Relaxed structures from a DFT study of NH2NH adsorbed on Mo(110) precovered with 7.1 NH per nm²

They can include metastable forms and reference structures, such as a clean host or a free molecule. Learned potentials proposed many of the starting structures, and made any amorphous part.

A slab (H11Mo64N10), relaxed in rev-vdW-DF2 with the first 32 atoms held:
85
Lattice="10.9074 0 0 -3.6358 10.2836 0 0 0 22.5" pbc="T T F"
Mo 0 0 6
Mo 2.727 0 6
Mo 5.454 0 6
Mo 8.181 0 6
Mo -0.909 2.571 6
Mo 1.818 2.571 6
Mo 4.545 2.571 6
Mo 7.272 2.571 6
Mo -1.818 5.142 6
Mo 0.909 5.142 6
Mo 3.636 5.142 6
Mo 6.363 5.142 6
Mo -2.727 7.713 6
Mo 0 7.713 6
Mo 2.727 7.713 6
Mo 5.454 7.713 6
Mo 0.909 1.285 8.226
Mo 3.636 1.285 8.226
Mo 6.363 1.285 8.226
Mo 9.089 1.285 8.226
Mo 0 3.856 8.226
Mo 2.727 3.856 8.226
Mo 5.454 3.856 8.226
Mo 8.181 3.856 8.226
Mo -0.909 6.427 8.226
Mo 1.818 6.427 8.226
Mo 4.545 6.427 8.226
Mo 7.272 6.427 8.226
Mo -1.818 8.998 8.226
Mo 0.909 8.998 8.226
Mo 3.636 8.998 8.226
Mo 6.363 8.998 8.226
Mo 2.705 0.004 10.447
Mo 10.873 0.012 10.423
Mo -0.866 2.532 10.419
Mo 3.643 5.167 10.414
Mo 2.73 7.72 10.448
Mo 8.175 7.72 10.443
Mo 5.452 0.003 10.474
Mo 8.208 0 10.469
Mo 1.82 2.57 10.454
Mo 4.511 2.586 10.463
Mo 7.268 2.574 10.481
Mo -1.791 5.111 10.461
Mo 0.919 5.117 10.484
Mo 6.373 5.164 10.459
Mo 0.02 7.692 10.519
Mo 5.459 7.723 10.473
Mo 6.307 1.282 12.603
Mo 8.344 3.771 12.603
Mo -1.915 9.036 12.576
Mo 0.812 1.154 12.707
Mo 3.555 1.358 12.686
Mo 0.102 3.87 12.682
Mo 5.486 3.911 12.685
Mo 2.887 4.062 12.657
Mo 7.329 6.315 12.697
Mo -0.891 6.476 12.71
Mo 1.963 6.468 12.715
Mo 4.563 6.46 12.651
Mo 0.814 9.032 12.72
Mo 3.557 9.019 12.737
Mo 9.04 1.309 12.752
Mo 6.451 8.91 12.779
N 1.876 2.628 13.761
N 5.016 2.224 13.921
N 7.026 4.631 13.926
N 0.468 5.491 13.931
N -0.665 8.159 13.93
N 7.568 0.397 13.979
N 5.947 7.26 13.956
N 2.164 8.124 14.013
N 10.391 0.965 14.405
H 1.885 2.667 14.791
N 6.57 9.881 14.828
H 5.035 2.254 14.948
H -0.556 8.113 14.948
H 7.416 0.464 14.995
H 6.992 4.659 14.951
H 0.55 5.497 14.955
H 5.885 7.218 14.98
H 2.149 8.096 15.041
H -0.524 1.613 15.206
H 7.373 9.537 15.37
H 5.695 9.779 15.364

A slab (H11Mo64N10), relaxed in rev-vdW-DF2 with the first 32 atoms held:
85
Lattice="10.9074 0 0 -3.6358 10.2836 0 0 0 22.5" pbc="T T F"
Mo 0 0 6
Mo 2.727 0 6
Mo 5.454 0 6
Mo 8.181 0 6
Mo -0.909 2.571 6
Mo 1.818 2.571 6
Mo 4.545 2.571 6
Mo 7.272 2.571 6
Mo -1.818 5.142 6
Mo 0.909 5.142 6
Mo 3.636 5.142 6
Mo 6.363 5.142 6
Mo -2.727 7.713 6
Mo 0 7.713 6
Mo 2.727 7.713 6
Mo 5.454 7.713 6
Mo 0.909 1.285 8.226
Mo 3.636 1.285 8.226
Mo 6.363 1.285 8.226
Mo 9.089 1.285 8.226
Mo 0 3.856 8.226
Mo 2.727 3.856 8.226
Mo 5.454 3.856 8.226
Mo 8.181 3.856 8.226
Mo -0.909 6.427 8.226
Mo 1.818 6.427 8.226
Mo 4.545 6.427 8.226
Mo 7.272 6.427 8.226
Mo -1.818 8.998 8.226
Mo 0.909 8.998 8.226
Mo 3.636 8.998 8.226
Mo 6.363 8.998 8.226
Mo 10.859 0.01 10.44
Mo 7.295 2.54 10.392
Mo 1.793 2.582 10.431
Mo -1.775 5.144 10.423
Mo 0.925 5.123 10.45
Mo 3.66 5.144 10.439
Mo 0.021 7.701 10.448
Mo 5.453 7.715 10.44
Mo 1.798 10.273 10.439
Mo 2.713 0.007 10.51
Mo 8.199 0.016 10.457
Mo -0.901 2.558 10.508
Mo 4.546 2.57 10.519
Mo 6.38 5.142 10.503
Mo -2.721 7.722 10.479
Mo 2.735 7.717 10.467
Mo 5.669 3.768 12.614
Mo 0.244 3.85 12.604
Mo 1.871 6.432 12.619
Mo 7.333 6.442 12.625
Mo -1.905 9.035 12.602
Mo 3.613 8.962 12.595
Mo 0.726 1.103 12.739
Mo 6.213 1.069 12.695
Mo 3.417 1.35 12.655
Mo 8.909 1.411 12.676
Mo 8.389 4.002 12.674
Mo 2.927 4.066 12.728
Mo 4.646 6.394 12.803
Mo -0.787 6.479 12.755
Mo 6.311 8.916 12.834
Mo 0.855 8.991 12.802
N 1.793 2.622 13.756
N 7.239 2.586 13.765
N 2.377 7.959 13.933
N 4.713 0.474 14.011
N 4.439 4.67 14.026
N 8.673 5.559 13.991
N -0.664 8.156 14.004
N 6.08 7.242 14.061
N 10.195 1.048 14.389
H 1.756 2.648 14.785
H 7.226 2.617 14.794
N 6.331 9.974 14.838
H 4.703 0.472 15.038
H 8.633 5.625 15.015
H 2.425 7.886 14.955
H -0.706 8.17 15.03
H 4.487 4.656 15.053
H 6.159 7.162 15.083
H 10.222 1.704 15.184
H 7.114 9.632 15.416
H 5.442 9.896 15.356

A slab (H11Mo64N10), relaxed in rev-vdW-DF2 with the first 32 atoms held:
85
Lattice="10.9074 0 0 -3.6358 10.2836 0 0 0 22.5" pbc="T T F"
Mo 0 0 6
Mo 2.727 0 6
Mo 5.454 0 6
Mo 8.181 0 6
Mo -0.909 2.571 6
Mo 1.818 2.571 6
Mo 4.545 2.571 6
Mo 7.272 2.571 6
Mo -1.818 5.142 6
Mo 0.909 5.142 6
Mo 3.636 5.142 6
Mo 6.363 5.142 6
Mo -2.727 7.713 6
Mo 0 7.713 6
Mo 2.727 7.713 6
Mo 5.454 7.713 6
Mo 0.909 1.285 8.226
Mo 3.636 1.285 8.226
Mo 6.363 1.285 8.226
Mo 9.089 1.285 8.226
Mo 0 3.856 8.226
Mo 2.727 3.856 8.226
Mo 5.454 3.856 8.226
Mo 8.181 3.856 8.226
Mo -0.909 6.427 8.226
Mo 1.818 6.427 8.226
Mo 4.545 6.427 8.226
Mo 7.272 6.427 8.226
Mo -1.818 8.998 8.226
Mo 0.909 8.998 8.226
Mo 3.636 8.998 8.226
Mo 6.363 8.998 8.226
Mo 5.466 0.007 10.44
Mo 10.882 0.017 10.428
Mo -0.89 2.529 10.403
Mo 9.085 5.128 10.442
Mo 2.739 7.728 10.404
Mo 2.706 0.013 10.452
Mo 1.811 2.57 10.469
Mo 4.502 2.599 10.497
Mo 7.259 2.577 10.455
Mo 0.891 5.135 10.464
Mo 3.621 5.156 10.47
Mo 6.343 5.173 10.493
Mo -2.723 7.722 10.464
Mo 0 7.715 10.483
Mo 5.465 7.725 10.475
Mo 4.577 10.266 10.483
Mo 6.388 1.282 12.604
Mo 8.265 3.773 12.595
Mo -0.085 3.865 12.603
Mo 1.874 6.587 12.634
Mo -1.876 9.043 12.594
Mo 0.912 9.031 12.643
Mo 0.937 1.252 12.736
Mo 9.105 1.337 12.749
Mo 3.7 1.375 12.697
Mo 7.285 6.315 12.702
Mo -0.896 6.408 12.698
Mo 4.428 6.474 12.716
Mo 3.536 9.028 12.692
Mo 5.455 3.86 12.782
Mo 2.637 4.025 12.772
Mo 6.504 8.923 12.779
N 0.941 5.179 13.847
N 7.663 0.324 13.948
N 2.301 2.279 13.935
N 5.921 7.303 13.942
N -0.518 8.113 13.887
N 5.16 2.148 13.981
N 7.022 4.659 13.952
N 4.112 4.84 14.018
N 10.454 1.033 14.405
N 6.676 9.936 14.831
H 0.91 5.219 14.873
H -0.415 8.075 14.906
H 7.539 0.386 14.966
H 5.157 2.134 15.008
H 2.3 2.335 14.961
H 7.014 4.702 14.976
H 4.098 4.877 15.045
H 5.886 7.254 14.968
H -0.478 1.668 15.214
H 7.501 9.62 15.357
H 5.826 9.816 15.402

A slab (H11Mo64N10), relaxed in rev-vdW-DF2 with the first 32 atoms held:
85
Lattice="10.9074 0 0 -3.6358 10.2836 0 0 0 22.5" pbc="T T F"
Mo 0 0 6
Mo 2.727 0 6
Mo 5.454 0 6
Mo 8.181 0 6
Mo -0.909 2.571 6
Mo 1.818 2.571 6
Mo 4.545 2.571 6
Mo 7.272 2.571 6
Mo -1.818 5.142 6
Mo 0.909 5.142 6
Mo 3.636 5.142 6
Mo 6.363 5.142 6
Mo -2.727 7.713 6
Mo 0 7.713 6
Mo 2.727 7.713 6
Mo 5.454 7.713 6
Mo 0.909 1.285 8.226
Mo 3.636 1.285 8.226
Mo 6.363 1.285 8.226
Mo 9.089 1.285 8.226
Mo 0 3.856 8.226
Mo 2.727 3.856 8.226
Mo 5.454 3.856 8.226
Mo 8.181 3.856 8.226
Mo -0.909 6.427 8.226
Mo 1.818 6.427 8.226
Mo 4.545 6.427 8.226
Mo 7.272 6.427 8.226
Mo -1.818 8.998 8.226
Mo 0.909 8.998 8.226
Mo 3.636 8.998 8.226
Mo 6.363 8.998 8.226
Mo 5.442 0.025 10.435
Mo 7.258 2.582 10.393
Mo 9.089 5.122 10.399
Mo 0.875 5.169 10.415
Mo 0.014 7.709 10.386
Mo 2.713 0.002 10.451
Mo 8.177 0.006 10.475
Mo 10.893 0.028 10.513
Mo -0.907 2.599 10.492
Mo 1.806 2.599 10.476
Mo 4.513 2.586 10.483
Mo 6.367 5.135 10.47
Mo 3.613 5.15 10.467
Mo 2.718 7.714 10.496
Mo 5.44 7.714 10.51
Mo 8.175 7.713 10.484
Mo 6.274 1.351 12.623
Mo 7.972 3.765 12.64
Mo 2.629 3.984 12.606
Mo -0.805 6.536 12.627
Mo -1.788 8.988 12.629
Mo 0.86 1.211 12.713
Mo 3.575 1.3 12.708
Mo 8.91 1.28 12.711
Mo 5.377 3.807 12.677
Mo -0.094 3.872 12.694
Mo 7.435 6.357 12.653
Mo 1.912 6.514 12.726
Mo 4.691 6.507 12.705
Mo 0.802 9.098 12.657
Mo 6.377 8.975 12.8
Mo 3.568 9.103 12.787
N -1.774 5.07 13.784
N -0.488 2.234 13.914
N 6.172 7.244 13.997
N 3.325 7.355 13.984
N 0.452 7.488 13.968
N -3.013 9.85 13.995
N 5.03 9.943 14.026
N 2.085 10.152 13.951
N 3.895 3.638 14.314
N 3.691 2.268 14.78
H -1.779 5.075 14.812
H -0.601 2.212 14.934
H 6.116 7.263 15.023
H 3.312 7.447 15.007
H 0.47 7.54 14.994
H -3.03 9.862 15.021
H 2.071 10.144 14.978
H 3.85 4.295 15.104
H 5.009 9.982 15.054
H 4.504 1.937 15.321
H 2.837 2.212 15.352

A slab (H8Mo64N8), relaxed in rev-vdW-DF2 with the first 32 atoms held:
80
Lattice="10.9074 0 0 -3.6358 10.2836 0 0 0 22.5" pbc="T T F"
Mo 0 0 6
Mo 2.727 0 6
Mo 5.454 0 6
Mo 8.181 0 6
Mo -0.909 2.571 6
Mo 1.818 2.571 6
Mo 4.545 2.571 6
Mo 7.272 2.571 6
Mo -1.818 5.142 6
Mo 0.909 5.142 6
Mo 3.636 5.142 6
Mo 6.363 5.142 6
Mo -2.727 7.713 6
Mo 0 7.713 6
Mo 2.727 7.713 6
Mo 5.454 7.713 6
Mo 0.909 1.285 8.226
Mo 3.636 1.285 8.226
Mo 6.363 1.285 8.226
Mo 9.089 1.285 8.226
Mo 0 3.856 8.226
Mo 2.727 3.856 8.226
Mo 5.454 3.856 8.226
Mo 8.181 3.856 8.226
Mo -0.909 6.427 8.226
Mo 1.818 6.427 8.226
Mo 4.545 6.427 8.226
Mo 7.272 6.427 8.226
Mo -1.818 8.998 8.226
Mo 0.909 8.998 8.226
Mo 3.636 8.998 8.226
Mo 6.363 8.998 8.226
Mo 10.888 0.018 10.377
Mo 7.306 2.544 10.403
Mo 1.784 2.576 10.419
Mo 3.661 5.124 10.408
Mo 5.448 7.752 10.43
Mo 8.174 0.012 10.476
Mo 4.555 2.548 10.504
Mo 9.987 2.574 10.499
Mo 0.925 5.118 10.458
Mo 6.397 5.137 10.502
Mo -1.79 5.151 10.458
Mo -2.712 7.714 10.49
Mo 0.023 7.691 10.457
Mo 2.743 7.702 10.498
Mo -0.92 10.28 10.496
Mo 1.814 10.255 10.466
Mo 0.794 1.198 12.634
Mo 3.47 1.333 12.641
Mo 8.937 1.338 12.629
Mo 5.664 3.724 12.617
Mo 0.214 3.829 12.644
Mo 1.849 6.416 12.638
Mo 7.229 6.522 12.643
Mo -1.909 9.049 12.609
Mo 6.369 9.057 12.638
Mo 6.234 1.052 12.704
Mo 2.908 4 12.706
Mo 8.387 4.034 12.703
Mo 4.597 6.227 12.693
Mo 3.707 8.819 12.736
Mo -0.832 6.48 12.769
Mo 0.838 8.981 12.806
N 7.312 2.542 13.744
N 1.793 2.602 13.802
N 5.409 7.731 13.892
N 4.746 0.438 14.003
N 4.415 4.607 14.036
N 8.557 5.636 13.993
N 2.244 7.981 13.962
N -0.684 8.157 14.007
H 7.315 2.54 14.774
H 1.758 2.568 14.829
H 5.46 7.747 14.918
H 4.743 0.424 15.03
H 8.56 5.686 15.018
H 2.295 7.851 14.979
H -0.743 8.173 15.032
H 4.452 4.595 15.062
